Relaxed point defects in Cu4LiBeMg9Al5Te20 (P1)

Each is one defect in a periodic cell, named by the atoms that it adds and removes. Nearby atoms may have rearranged, and its site needn't be the most stable one. Unless it was free, the lattice is the bulk crystal's, which may come from another functional.

Cu in place of one Te atom (Al10Be2Cu9Li2Mg18Te39, charge -2, atomic moments summing to 0.4 μB), loosely relaxed in r2SCAN+rVV10:
80
Lattice="-0.0036 0.0023 -12.2906 -13.9016 0.0103 -0.0028 -0.0103 13.9193 -0.0039" pbc="T T T"
Cu -11.054 5.578 -12.26
Be -6.951 6.944 -12.267
Cu -2.872 8.366 -12.287
Mg -4.194 12.544 -12.267
Mg -12.587 9.709 -12.227
Te -11.99 0.661 -11.004
Te -7.508 2.137 -10.878
Te -8.983 6.387 -10.911
Te -4.944 7.574 -10.934
Te -3.524 3.502 -10.771
Te -1.952 13.17 -10.795
Te -12.966 4.72 -10.73
Te -0.905 9.055 -10.706
Te -6.436 11.984 -10.735
Te -10.449 10.39 -10.606
Al -4.274 5.57 -9.313
Mg -5.623 9.746 -9.278
Al -7.029 0.16 -9.236
Al -12.04 2.65 -9.197
Mg -13.799 6.889 -9.203
Al -9.731 8.289 -9.207
Al -1.375 11.162 -9.191
Mg -11.191 12.687 -9.17
Mg -2.693 1.374 -9.11
Mg -8.783 4.089 -9.149
Te -6.346 5.05 -7.794
Te -2.212 6.136 -7.791
Cu -10.31 2.673 -7.661
Te -3.466 10.582 -7.697
Te -4.972 0.62 -7.642
Te -0.401 1.895 -7.645
Te -11.609 7.472 -7.583
Te -7.745 9.061 -7.626
Te -9.142 13.882 -7.638
Te -13.306 11.777 -7.527
Cu -12.437 9.605 -6.282
Mg -5.697 2.887 -6.192
Li -1.356 4.027 -6.244
Mg -10.76 4.722 -6.19
Cu -6.947 7.012 -6.209
Mg -2.755 8.337 -6.218
Mg -8.43 11.449 -6.249
Cu -4.155 12.557 -6.165
Be -13.912 13.867 -6.23
Cu -10.157 2.257 -5.368
Te -11.908 0.421 -4.786
Te -2.066 13.354 -4.845
Te -13.263 5.051 -4.72
Te -8.862 6.203 -4.659
Te -4.968 7.692 -4.678
Te -0.534 8.979 -4.701
Te -10.513 10.417 -4.707
Te -3.462 3.453 -4.623
Te -6.128 11.758 -4.645
Te -7.73 2.183 -4.436
Mg -12.369 2.813 -3.392
Al -2.718 1.405 -3.172
Mg -1.437 11.155 -3.225
Al -11.262 12.408 -3.165
Al -13.878 6.976 -3.093
Mg -9.695 8.292 -3.077
Al -5.59 9.675 -3.079
Al -8.268 4.293 -2.976
Mg -4.174 5.603 -3
Mg -6.903 13.89 -3.023
Te -0.652 1.99 -1.673
Te -9.189 13.055 -1.673
Te -10.38 3.631 -1.564
Te -3.542 10.334 -1.559
Te -4.715 0.857 -1.523
Te -1.99 6.406 -1.47
Te -11.862 7.536 -1.492
Te -13.249 11.853 -1.546
Te -7.51 8.911 -1.421
Te -6.313 4.954 -1.318
Cu -0.097 13.895 -0.171
Mg -9.715 1.361 -0.093
Cu -5.486 2.857 -0.031
Mg -1.263 4.136 -0.001
Li -8.445 11.051 -0.007

Cu in place of one Mg atom (Al10Be2Cu9Li2Mg17Te40, charge -1), relaxed in r2SCAN+rVV10:
80
Lattice="-0.0036 0.0023 -12.2906 -13.9016 0.0103 -0.0028 -0.0103 13.9193 -0.0039" pbc="T T T"
Mg -1.356 4.196 -12.285
Cu -11.076 5.584 -12.258
Cu -2.881 8.376 -12.27
Mg -12.597 9.772 -12.277
Te -8.998 6.412 -10.943
Te -4.953 7.542 -10.949
Te -11.927 0.725 -10.786
Te -7.476 2.025 -10.802
Te -3.576 3.532 -10.755
Te -1.959 13.167 -10.759
Te -13.04 4.809 -10.718
Te -0.913 9.147 -10.742
Te -10.403 10.419 -10.71
Te -6.352 11.91 -10.733
Mg -8.322 4.23 -9.307
Al -4.199 5.624 -9.269
Al -9.707 8.354 -9.257
Al -6.922 0.02 -9.184
Mg -2.757 1.377 -9.162
Al -12.501 2.728 -9.184
Mg -0.074 6.979 -9.202
Mg -5.502 9.708 -9.23
Al -1.456 11.16 -9.114
Mg -11.183 12.554 -9.098
Te -10.448 3.386 -7.686
Te -6.222 5.029 -7.685
Te -2.267 6.31 -7.685
Te -11.763 7.824 -7.699
Te -7.689 8.916 -7.672
Te -4.914 0.56 -7.588
Te -3.414 10.448 -7.566
Te -8.97 13.391 -7.612
Te -0.542 1.971 -7.55
Te -13.36 11.864 -7.49
Li -1.449 4.193 -6.219
Cu -2.775 8.361 -6.167
Cu -12.55 9.781 -6.159
Be -0.024 13.889 -6.167
Cu -9.821 1.422 -6.119
Mg -5.618 2.818 -6.137
Mg -11.116 5.615 -6.15
Cu -6.894 6.998 -6.119
Mg -8.3 11.135 -6.132
Cu -4.1 12.474 -6.14
Te -11.897 0.582 -4.811
Te -0.662 8.923 -4.772
Te -2.053 13.353 -4.793
Te -4.846 7.727 -4.744
Te -7.848 2.194 -4.6
Te -13.311 4.974 -4.609
Te -8.875 6.239 -4.638
Te -10.55 10.456 -4.641
Te -6.075 11.739 -4.59
Te -3.444 3.454 -4.549
Mg -1.392 11.097 -3.234
Al -11.217 12.53 -3.181
Mg -6.936 0.014 -3.118
Al -2.746 1.383 -3.122
Mg -12.525 2.76 -3.142
Al -0.021 7.03 -3.097
Al -5.507 9.622 -3.094
Al -8.346 4.245 -3.014
Mg -4.22 5.663 -3.021
Mg -9.707 8.336 -3.008
Te -9.171 13.135 -1.653
Te -3.5 10.335 -1.551
Te -13.21 11.965 -1.568
Te -4.793 0.856 -1.539
Te -0.742 1.948 -1.51
Te -10.41 3.614 -1.517
Te -2.02 6.43 -1.479
Te -11.897 7.541 -1.477
Te -6.375 4.912 -1.363
Te -7.466 8.913 -1.438
Li -8.361 11.085 -0.058
Mg -9.711 1.388 -0.022
Cu -5.526 2.854 -0.031
Be -6.95 6.939 -0.021
Mg -4.163 12.544 -0.012
Cu -13.907 13.91 -0.01

Cu in place of one Al atom (Al9Be2Cu9Li2Mg18Te40, charge -2), relaxed in r2SCAN+rVV10:
80
Lattice="-0.0036 0.0023 -12.2906 -13.9016 0.0103 -0.0028 -0.0103 13.9193 -0.0039" pbc="T T T"
Mg -9.794 1.345 -12.267
Be -6.97 6.931 -12.287
Cu -2.87 8.375 -12.265
Mg -12.577 9.782 -12.272
Mg -4.168 12.567 -12.272
Mg -1.258 4.224 -12.229
Cu -11.113 5.571 -12.24
Te -8.998 6.389 -10.935
Te -4.945 7.533 -10.948
Te -11.961 0.772 -10.779
Te -7.503 2.033 -10.81
Te -3.546 3.496 -10.779
Te -1.944 13.206 -10.785
Te -12.996 4.755 -10.705
Te -0.907 9.158 -10.741
Te -10.408 10.416 -10.677
Te -6.38 11.932 -10.745
Al -4.226 5.56 -9.319
Mg -13.86 6.926 -9.344
Al -9.723 8.327 -9.268
Mg -5.578 9.708 -9.285
Al -6.961 0.047 -9.183
Cu -12.538 2.702 -9.166
Mg -8.421 4.184 -9.242
Al -1.395 11.216 -9.168
Mg -11.217 12.655 -9.178
Mg -2.666 1.399 -9.086
Te -2.188 6.171 -7.801
Te -10.5 3.359 -7.712
Te -6.222 5.012 -7.707
Te -11.755 7.8 -7.689
Te -7.7 8.908 -7.671
Te -3.465 10.57 -7.671
Te -4.925 0.575 -7.614
Te -8.997 13.408 -7.616
Te -0.511 1.956 -7.536
Te -13.352 11.879 -7.497
Be -0.054 0.025 -6.187
Li -1.407 4.077 -6.214
Mg -11.071 5.523 -6.208
Cu -6.938 6.949 -6.155
Mg -2.76 8.333 -6.195
Cu -12.497 9.803 -6.211
Mg -8.314 11.16 -6.176
Cu -9.817 1.484 -6.128
Mg -5.624 2.81 -6.137
Cu -4.119 12.536 -6.113
Te -11.896 0.581 -4.824
Te -2.064 13.348 -4.764
Te -0.538 8.975 -4.673
Te -10.529 10.47 -4.657
Te -7.831 2.193 -4.587
Te -13.296 4.982 -4.613
Te -8.89 6.23 -4.62
Te -4.968 7.682 -4.643
Te -6.091 11.735 -4.597
Te -3.454 3.459 -4.547
Mg -1.398 11.158 -3.172
Al -11.209 12.553 -3.198
Mg -6.935 0.028 -3.107
Al -2.737 1.394 -3.106
Mg -12.514 2.75 -3.143
Al -13.879 6.986 -3.053
Al -8.359 4.228 -3
Mg -9.713 8.345 -3.029
Al -5.552 9.673 -3.039
Mg -4.215 5.592 -2.949
Te -9.162 13.134 -1.667
Te -13.186 11.958 -1.573
Te -4.79 0.853 -1.533
Te -0.74 1.96 -1.512
Te -10.406 3.605 -1.505
Te -2.015 6.43 -1.474
Te -11.868 7.552 -1.467
Te -3.516 10.34 -1.53
Te -7.493 8.92 -1.406
Te -6.392 4.902 -1.334
Cu -5.532 2.837 -0.005
Li -8.403 11.102 -0.047
Cu -13.851 13.916 -0.021

Cu in place of one Al atom (Al9Be2Cu9Li2Mg18Te40, charge -1, atomic moments summing to 0.7 μB), relaxed in r2SCAN+rVV10:
80
Lattice="-0.0036 0.0023 -12.2906 -13.9016 0.0103 -0.0028 -0.0103 13.9193 -0.0039" pbc="T T T"
Mg -9.773 1.358 -12.29
Cu -2.869 8.37 -12.269
Mg -12.576 9.777 -12.262
Mg -4.175 12.572 -12.289
Mg -1.237 4.178 -12.194
Cu -11.09 5.586 -12.248
Te -4.944 7.531 -10.958
Te -8.987 6.41 -10.941
Te -11.954 0.76 -10.796
Te -7.497 2.036 -10.814
Te -3.543 3.487 -10.773
Te -1.945 13.194 -10.781
Te -12.923 4.763 -10.673
Te -0.906 9.143 -10.741
Te -10.404 10.424 -10.683
Te -6.374 11.934 -10.747
Mg -8.404 4.201 -9.281
Al -4.237 5.561 -9.326
Mg -13.865 6.942 -9.3
Al -9.712 8.345 -9.263
Mg -5.574 9.706 -9.29
Al -6.949 0.047 -9.191
Cu -12.532 2.668 -9.177
Al -1.407 11.195 -9.164
Mg -11.238 12.624 -9.165
Mg -2.677 1.383 -9.09
Te -2.2 6.164 -7.799
Te -10.528 3.4 -7.72
Te -6.236 5.017 -7.707
Te -11.75 7.82 -7.686
Te -7.694 8.918 -7.667
Te -3.469 10.562 -7.665
Te -4.924 0.573 -7.607
Te -9.008 13.419 -7.637
Te -0.507 1.951 -7.526
Te -13.369 11.872 -7.491
Be -0.069 0.001 -6.178
Cu -9.857 1.477 -6.155
Li -1.417 4.082 -6.206
Mg -11.099 5.576 -6.17
Cu -6.925 6.961 -6.152
Mg -2.758 8.33 -6.186
Cu -12.502 9.808 -6.197
Mg -8.319 11.168 -6.175
Mg -5.614 2.817 -6.145
Cu -4.121 12.53 -6.112
Te -11.914 0.578 -4.823
Te -2.07 13.345 -4.761
Te -0.534 8.967 -4.66
Te -10.532 10.474 -4.656
Te -7.866 2.213 -4.638
Te -13.308 4.976 -4.604
Te -8.886 6.245 -4.631
Te -4.959 7.673 -4.631
Te -6.093 11.734 -4.605
Te -3.455 3.458 -4.537
Mg -1.401 11.153 -3.169
Al -11.205 12.549 -3.195
Mg -6.953 0.033 -3.143
Al -2.747 1.389 -3.103
Mg -12.517 2.749 -3.141
Al -8.359 4.243 -3.014
Al -13.882 6.979 -3.037
Mg -9.703 8.354 -3.027
Al -5.549 9.674 -3.042
Mg -4.194 5.593 -2.927
Te -9.16 13.141 -1.673
Te -4.813 0.861 -1.55
Te -13.179 11.948 -1.574
Te -0.734 1.947 -1.505
Te -10.404 3.611 -1.517
Te -11.86 7.552 -1.464
Te -3.513 10.335 -1.528
Te -1.985 6.402 -1.427
Te -7.49 8.926 -1.41
Te -6.392 4.899 -1.342
Li -8.395 11.106 -0.052
Cu -5.526 2.84 -0.01
Be -6.958 6.935 -0.013
Cu -13.865 13.897 -0.025

Mg in place of one Te atom (Al10Be2Cu8Li2Mg19Te39, charge +2), relaxed in r2SCAN+rVV10:
80
Lattice="-0.0036 0.0023 -12.2906 -13.9016 0.0103 -0.0028 -0.0103 13.9193 -0.0039" pbc="T T T"
Mg -9.742 1.414 -12.274
Cu -0.056 0.027 -12.234
Cu -5.543 2.838 -12.248
Cu -2.886 8.306 -12.175
Cu -11.177 5.623 -12.111
Te -4.997 7.495 -10.905
Te -11.974 0.76 -10.767
Te -7.499 2.013 -10.764
Te -9.035 6.419 -10.819
Te -6.449 11.919 -10.773
Te -1.987 13.112 -10.751
Te -3.611 3.528 -10.665
Te -0.853 9.035 -10.667
Te -10.532 10.281 -10.664
Te -13.27 4.854 -10.572
Mg -12.185 7.557 -10.479
Mg -1.457 6.562 -9.347
Mg -5.587 9.727 -9.339
Mg -8.261 4.199 -9.244
Al -6.98 13.915 -9.167
Mg -2.802 1.32 -9.137
Al -12.509 2.707 -9.102
Al -4.105 5.675 -9.137
Al -9.58 8.373 -9.055
Al -1.39 11.174 -9.097
Mg -11.214 12.562 -9.109
Te -10.439 3.386 -7.675
Te -11.766 7.796 -7.705
Te -3.471 10.485 -7.676
Te -4.96 0.507 -7.564
Te -6.154 5.025 -7.603
Te -9.018 13.363 -7.601
Te -0.587 1.966 -7.533
Te -7.585 8.959 -7.55
Te -13.357 11.872 -7.454
Li -1.479 4.138 -6.192
Mg -2.833 8.281 -6.17
Cu -12.498 9.793 -6.187
Cu -9.838 1.411 -6.12
Mg -5.689 2.744 -6.08
Mg -11.136 5.581 -6.146
Cu -6.98 6.923 -6.077
Mg -8.324 11.178 -6.051
Cu -4.143 12.446 -6.099
Be -0.051 13.901 -6.125
Te -11.918 0.605 -4.816
Te -2.089 13.344 -4.801
Te -0.561 8.899 -4.714
Te -3.486 3.443 -4.557
Te -13.358 4.961 -4.617
Te -8.951 6.224 -4.585
Te -4.983 7.622 -4.599
Te -10.576 10.445 -4.59
Te -7.922 2.174 -4.529
Te -6.074 11.725 -4.519
Mg -1.469 11.121 -3.227
Al -11.227 12.572 -3.191
Al -2.779 1.366 -3.119
Mg -12.544 2.751 -3.119
Mg -6.966 0.012 -3.038
Al -8.42 4.233 -2.952
Al -0.075 6.929 -3.033
Mg -9.698 8.343 -2.971
Al -5.526 9.646 -2.995
Mg -4.287 5.528 -2.91
Te -13.29 12.091 -1.625
Te -9.232 13.14 -1.603
Te -4.798 0.875 -1.504
Te -0.767 1.932 -1.525
Te -3.484 10.284 -1.478
Te -10.503 3.673 -1.418
Te -2.073 6.39 -1.431
Te -11.953 7.56 -1.406
Te -7.493 8.908 -1.376
Te -6.457 4.871 -1.283
Mg -12.688 9.935 -0.166
Mg -1.465 4.096 -0.026
Be -6.993 6.921 -0.012
Li -8.485 11.058 -0.036
Mg -4.218 12.533 -0.008

Mg in place of one Te atom (Al10Be2Cu8Li2Mg19Te39, charge +4), relaxed in r2SCAN+rVV10:
80
Lattice="-0.0036 0.0023 -12.2906 -13.9016 0.0103 -0.0028 -0.0103 13.9193 -0.0039" pbc="T T T"
Mg -9.672 1.446 -12.27
Mg -4.219 12.589 -12.271
Cu -2.878 8.336 -12.247
Li -8.564 11.103 -12.238
Cu -13.867 13.93 -12.178
Cu -11.162 5.632 -12.072
Cu -5.406 3.146 -11.981
Te -5.006 7.439 -10.948
Mg -1.971 6.292 -10.759
Te -9.022 6.431 -10.788
Te -6.437 11.921 -10.773
Te -1.929 13.075 -10.771
Te -11.899 0.78 -10.739
Te -7.423 2.103 -10.684
Te -3.158 3.593 -10.643
Te -13.254 4.818 -10.629
Te -0.882 8.973 -10.616
Te -10.578 10.266 -10.608
Mg -12.286 7.505 -10.337
Al -5.32 4.94 -10.104
Mg -5.624 9.714 -9.319
Mg -2.726 1.176 -9.061
Al -12.565 2.672 -9.081
Mg -8.512 4.178 -9.143
Al -1.382 11.157 -9.075
Mg -11.207 12.558 -9.081
Al -6.935 13.907 -9.148
Al -9.595 8.387 -9.02
Te -6.253 4.986 -7.692
Te -3.498 10.492 -7.719
Te -10.574 3.36 -7.567
Te -11.735 7.794 -7.635
Te -8.99 13.39 -7.62
Te -4.931 0.506 -7.549
Te -0.601 1.934 -7.472
Te -7.589 9.008 -7.541
Te -13.362 11.868 -7.443
Cu -12.421 9.837 -6.195
Cu -9.819 1.375 -6.096
Mg -5.726 2.727 -6.117
Li -1.409 4.072 -6.053
Mg -11.119 5.606 -6.069
Cu -6.974 6.969 -6.148
Cu -4.122 12.416 -6.105
Be -0.051 13.868 -6.077
Mg -8.261 11.253 -6.028
Mg -2.89 8.851 -5.666
Te -11.888 0.538 -4.815
Te -2.112 13.312 -4.761
Te -3.53 3.439 -4.559
Te -8.864 6.194 -4.578
Te -5.035 7.64 -4.559
Te -0.424 9.027 -4.582
Te -10.499 10.465 -4.601
Te -7.905 2.141 -4.518
Te -13.325 4.987 -4.528
Te -6.034 11.787 -4.46
Mg -12.433 2.709 -3.162
Al -11.155 12.554 -3.161
Al -2.824 1.364 -3.112
Mg -1.377 11.212 -3.07
Al -8.419 4.182 -2.95
Al -13.856 7.01 -2.999
Mg -9.686 8.338 -3.014
Al -5.605 9.671 -2.954
Mg -6.908 0.065 -2.939
Mg -4.304 5.52 -2.933
Te -0.673 1.744 -1.654
Te -9.178 13.16 -1.563
Te -2.042 6.379 -1.47
Te -3.521 10.307 -1.465
Te -13.165 12.072 -1.534
Te -10.475 3.683 -1.394
Te -11.879 7.562 -1.361
Te -4.786 1.046 -1.347
Te -6.454 4.944 -1.265
Te -7.574 8.991 -1.345
Mg -1.102 4.005 -0.383
Be -7.067 7.005 -0.063
Mg -12.712 9.877 -0.103

Mg in place of one Te atom (Al10Be2Cu8Li2Mg19Te39, charge -2), relaxed in r2SCAN+rVV10:
80
Lattice="-0.0036 0.0023 -12.2906 -13.9016 0.0103 -0.0028 -0.0103 13.9193 -0.0039" pbc="T T T"
Cu -11.061 5.497 -12.268
Mg -1.198 4.126 -12.228
Te -11.98 0.644 -10.953
Te -4.944 7.546 -11
Te -8.971 6.331 -10.94
Te -7.594 2.197 -10.758
Te -3.551 3.503 -10.845
Te -0.868 9.058 -10.752
Te -6.417 11.983 -10.814
Te -1.945 13.14 -10.847
Te -10.421 10.354 -10.685
Te -12.882 4.594 -10.633
Al -4.189 5.593 -9.371
Mg -5.59 9.741 -9.368
Al -7.015 0.118 -9.287
Mg -13.726 6.876 -9.289
Al -9.706 8.262 -9.276
Mg -2.807 1.33 -9.224
Al -1.378 11.145 -9.22
Mg -11.218 12.583 -9.212
Al -12.208 2.447 -8.93
Mg -8.719 4.291 -8.851
Te -2.13 6.164 -7.867
Te -6.176 5.093 -7.777
Te -4.986 0.564 -7.67
Te -7.684 8.988 -7.72
Te -3.468 10.554 -7.737
Te -9.055 13.533 -7.685
Te -0.657 1.841 -7.611
Te -11.609 7.564 -7.622
Te -13.343 11.799 -7.537
Mg -10.164 2.325 -7.084
Mg -5.577 2.887 -6.254
Li -1.413 4.073 -6.269
Cu -12.441 9.663 -6.292
Mg -10.725 5.022 -6.169
Cu -6.818 7.051 -6.224
Mg -2.703 8.327 -6.249
Mg -8.354 11.232 -6.214
Cu -4.15 12.516 -6.185
Be -0.097 13.846 -6.201
Te -11.926 0.502 -4.885
Te -13.34 5.152 -4.785
Te -2.118 13.337 -4.801
Te -8.763 6.362 -4.672
Te -4.875 7.685 -4.653
Te -0.525 9.033 -4.7
Te -10.521 10.42 -4.693
Te -7.679 2.168 -4.614
Cu -10.236 2.953 -4.592
Te -3.439 3.47 -4.591
Te -6.101 11.717 -4.639
Mg -12.607 2.873 -3.447
Al -11.255 12.493 -3.252
Al -8.351 4.281 -3.153
Mg -1.419 11.173 -3.201
Al -2.778 1.401 -3.147
Al -0.03 6.997 -3.101
Al -5.547 9.655 -3.07
Mg -6.929 13.9 -3.104
Mg -9.714 8.328 -3.015
Mg -4.198 5.578 -2.941
Te -10.442 3.575 -1.694
Te -9.202 13.128 -1.716
Te -0.702 1.967 -1.647
Te -3.506 10.316 -1.555
Te -13.193 11.888 -1.591
Te -4.801 0.868 -1.53
Te -11.888 7.476 -1.486
Te -6.416 4.898 -1.387
Te -1.979 6.366 -1.439
Te -7.485 8.923 -1.419
Cu -0.046 13.886 -0.164
Mg -9.731 1.404 -0.072
Li -8.444 11.095 -0.082
Cu -5.609 2.854 -0.009
Be -6.967 6.904 -0.031
Cu -2.848 8.343 -0.005
Mg -12.564 9.71 -0.008
Mg -4.179 12.541 -0.042

Mg in place of one Te atom (Al10Be2Cu8Li2Mg19Te39, charge -4), loosely relaxed in r2SCAN+rVV10:
80
Lattice="-0.0036 0.0023 -12.2906 -13.9016 0.0103 -0.0028 -0.0103 13.9193 -0.0039" pbc="T T T"
Cu -5.636 2.781 -12.194
Be -6.976 6.864 -12.238
Cu -2.879 8.349 -12.213
Mg -12.628 9.703 -12.231
Te -9.001 6.261 -10.91
Te -4.951 7.489 -10.91
Te -11.859 0.567 -10.818
Te -3.549 3.452 -10.789
Te -12.948 4.587 -10.761
Te -10.337 10.293 -10.807
Te -6.348 11.903 -10.787
Te -1.956 13.163 -10.778
Te -7.66 2.091 -10.677
Te -0.901 9.023 -10.664
Al -4.198 5.515 -9.287
Mg -13.723 6.726 -9.281
Al -9.713 8.246 -9.308
Mg -5.593 9.679 -9.29
Al -7.006 13.921 -9.251
Al -1.428 11.131 -9.181
Mg -11.226 12.358 -9.23
Mg -2.727 1.358 -9.086
Mg -10.423 1.666 -8.648
Mg -8.941 4.42 -8.599
Al -12.087 3.678 -7.835
Te -2.138 6.113 -7.786
Te -6.207 4.98 -7.727
Te -11.737 7.912 -7.696
Te -7.697 8.855 -7.688
Te -3.493 10.519 -7.661
Te -9.004 13.243 -7.679
Te -4.985 0.536 -7.63
Te -0.588 1.877 -7.511
Te -13.424 11.86 -7.523
Cu -10.11 3.235 -6.661
Mg -10.897 5.605 -6.263
Cu -6.872 6.912 -6.154
Mg -2.696 8.295 -6.188
Cu -12.534 9.849 -6.19
Mg -5.606 2.811 -6.132
Li -1.346 4.045 -6.133
Mg -8.374 11.035 -6.122
Cu -4.179 12.501 -6.123
Be -0.146 13.888 -6.119
Te -11.933 0.329 -4.913
Te -7.923 2.256 -4.77
Te -13.3 5.198 -4.656
Te -2.162 13.324 -4.727
Te -4.914 7.678 -4.63
Te -0.561 9.04 -4.607
Te -10.559 10.366 -4.582
Te -6.14 11.701 -4.596
Mg -11.465 3.053 -4.462
Te -3.448 3.436 -4.518
Te -8.794 6.357 -4.51
Mg -6.975 0.13 -3.251
Al -11.299 12.48 -3.181
Mg -1.399 11.206 -3.118
Al -2.718 1.397 -3.019
Al -8.31 4.232 -3.041
Al -0.04 6.995 -2.988
Al -5.539 9.655 -3.02
Mg -4.205 5.569 -2.925
Mg -9.709 8.337 -2.878
Te -9.156 13.133 -1.776
Te -0.592 1.964 -1.689
Te -10.459 3.553 -1.73
Te -4.869 0.858 -1.535
Te -3.503 10.312 -1.498
Te -13.207 11.918 -1.46
Te -2.047 6.39 -1.392
Te -11.901 7.507 -1.408
Te -6.373 4.858 -1.308
Te -7.438 8.908 -1.331
Mg -9.77 1.353 -0.115
Li -8.362 11.16 -0.124
Cu -0.037 0.071 -0.046
Mg -1.216 4.066 -0.02
Cu -11.083 5.45 -0.019
Mg -4.159 12.579 -0.028

Mg in place of one Te atom (Al10Be2Cu8Li2Mg19Te39, charge +3, atomic moments summing to 0.5 μB), relaxed in r2SCAN+rVV10:
80
Lattice="-0.0036 0.0023 -12.2906 -13.9016 0.0103 -0.0028 -0.0103 13.9193 -0.0039" pbc="T T T"
Cu -2.839 8.38 -12.291
Li -8.538 11.097 -12.25
Mg -4.212 12.576 -12.28
Cu -13.877 0.012 -12.18
Mg -9.674 1.442 -12.249
Cu -5.443 3.106 -12.01
Cu -11.154 5.618 -12.049
Te -4.941 7.528 -10.947
Te -8.992 6.411 -10.779
Te -6.426 11.914 -10.769
Te -1.944 13.091 -10.758
Te -11.911 0.772 -10.743
Te -7.441 2.068 -10.676
Mg -2.126 6.308 -10.725
Te -3.249 3.644 -10.579
Te -13.28 4.813 -10.644
Te -0.871 8.962 -10.603
Te -10.557 10.268 -10.619
Mg -12.288 7.475 -10.331
Al -5.611 4.973 -10.222
Mg -5.602 9.721 -9.316
Al -6.944 13.898 -9.153
Mg -2.747 1.245 -9.09
Al -12.556 2.697 -9.107
Mg -8.379 4.194 -9.075
Al -1.373 11.16 -9.084
Mg -11.189 12.557 -9.09
Al -9.575 8.375 -9.038
Te -3.48 10.503 -7.708
Te -4.934 0.516 -7.559
Te -10.544 3.364 -7.6
Te -6.136 5.016 -7.607
Te -11.716 7.795 -7.639
Te -8.988 13.377 -7.603
Te -0.585 1.928 -7.495
Te -7.577 8.995 -7.543
Te -13.346 11.862 -7.449
Cu -12.42 9.829 -6.189
Cu -9.823 1.386 -6.103
Mg -5.731 2.738 -6.109
Li -1.421 4.049 -6.074
Mg -11.125 5.592 -6.088
Cu -6.997 6.947 -6.127
Cu -4.129 12.436 -6.11
Be -0.038 13.871 -6.095
Mg -8.267 11.226 -6.034
Mg -2.891 8.846 -5.661
Te -11.887 0.548 -4.808
Te -2.094 13.312 -4.783
Te -3.516 3.415 -4.556
Te -8.91 6.219 -4.57
Te -5.043 7.651 -4.561
Te -0.418 8.997 -4.579
Te -10.504 10.465 -4.586
Te -7.915 2.154 -4.512
Te -13.333 4.976 -4.545
Te -6.042 11.784 -4.473
Al -11.15 12.563 -3.154
Al -2.808 1.342 -3.113
Mg -12.432 2.728 -3.146
Mg -1.345 11.218 -3.105
Mg -6.901 0.068 -2.952
Al -8.411 4.214 -2.955
Mg -4.291 5.521 -2.955
Al -13.857 6.978 -2.982
Mg -9.688 8.348 -2.981
Al -5.592 9.677 -2.956
Te -0.672 1.763 -1.645
Te -9.17 13.164 -1.561
Te -2.039 6.356 -1.46
Te -3.485 10.336 -1.512
Te -13.158 12.065 -1.527
Te -4.771 1.008 -1.374
Te -10.46 3.681 -1.389
Te -6.432 4.932 -1.299
Te -11.88 7.551 -1.347
Te -7.549 8.977 -1.338
Mg -1.257 3.942 -0.275
Mg -12.713 9.868 -0.086
Be -6.993 6.99 -0.042

Mg in place of one Te atom (Al10Be2Cu8Li2Mg19Te39, charge -3, atomic moments summing to 0.4 μB), loosely relaxed in r2SCAN+rVV10:
80
Lattice="-0.0036 0.0023 -12.2906 -13.9016 0.0103 -0.0028 -0.0103 13.9193 -0.0039" pbc="T T T"
Cu -2.876 8.319 -12.25
Mg -12.613 9.716 -12.257
Cu -5.618 2.782 -12.247
Mg -1.127 4.022 -12.18
Cu -11.093 5.425 -12.217
Be -6.974 6.869 -12.242
Te -8.985 6.27 -10.886
Te -4.945 7.497 -10.926
Te -11.871 0.606 -10.816
Te -3.555 3.46 -10.8
Te -10.353 10.324 -10.792
Te -6.339 11.895 -10.803
Te -1.956 13.183 -10.792
Te -7.643 2.07 -10.69
Te -0.918 9.08 -10.709
Te -12.87 4.573 -10.523
Al -4.173 5.539 -9.305
Mg -13.776 6.85 -9.315
Al -9.705 8.275 -9.309
Mg -5.584 9.683 -9.293
Al -1.442 11.156 -9.179
Mg -11.249 12.404 -9.216
Al -6.987 13.886 -9.245
Mg -2.76 1.361 -9.114
Mg -10.151 1.695 -8.841
Mg -8.74 4.421 -8.63
Al -12.136 3.311 -7.82
Te -2.13 6.138 -7.79
Te -6.133 5.022 -7.682
Te -11.732 7.878 -7.707
Te -7.69 8.863 -7.687
Te -3.495 10.531 -7.653
Te -8.997 13.245 -7.676
Te -4.986 0.538 -7.617
Te -0.651 1.882 -7.457
Te -13.43 11.845 -7.51
Cu -10.046 3.259 -6.771
Mg -10.945 5.551 -6.319
Mg -2.719 8.303 -6.171
Cu -12.541 9.813 -6.18
Mg -5.651 2.803 -6.126
Li -1.427 4.068 -6.096
Cu -6.883 6.94 -6.119
Mg -8.374 11.025 -6.106
Cu -4.177 12.502 -6.107
Be -0.15 13.866 -6.094
Te -11.924 0.352 -4.937
Te -8.067 2.319 -4.861
Te -13.307 5.165 -4.676
Te -2.162 13.325 -4.704
Te -4.919 7.672 -4.591
Te -0.562 9.004 -4.592
Te -10.577 10.376 -4.576
Te -6.146 11.709 -4.59
Te -3.508 3.434 -4.494
Te -8.854 6.374 -4.547
Mg -11.46 3.058 -4.446
Mg -7.032 0.167 -3.327
Al -11.29 12.506 -3.19
Al -8.351 4.278 -3.053
Mg -1.4 11.185 -3.122
Al -2.721 1.413 -3.003
Al -0.024 6.964 -2.975
Al -5.551 9.663 -3.007
Mg -4.184 5.575 -2.874
Mg -9.734 8.338 -2.871
Te -9.149 13.141 -1.79
Te -0.585 1.99 -1.677
Te -10.481 3.571 -1.712
Te -4.905 0.851 -1.578
Te -3.502 10.302 -1.502
Te -13.198 11.93 -1.484
Te -11.898 7.464 -1.369
Te -6.4 4.86 -1.321
Te -1.99 6.322 -1.341
Te -7.459 8.904 -1.332
Cu -0.034 0.069 -0.074
Mg -9.788 1.348 -0.143
Li -8.371 11.16 -0.124
Mg -4.16 12.581 -0.055
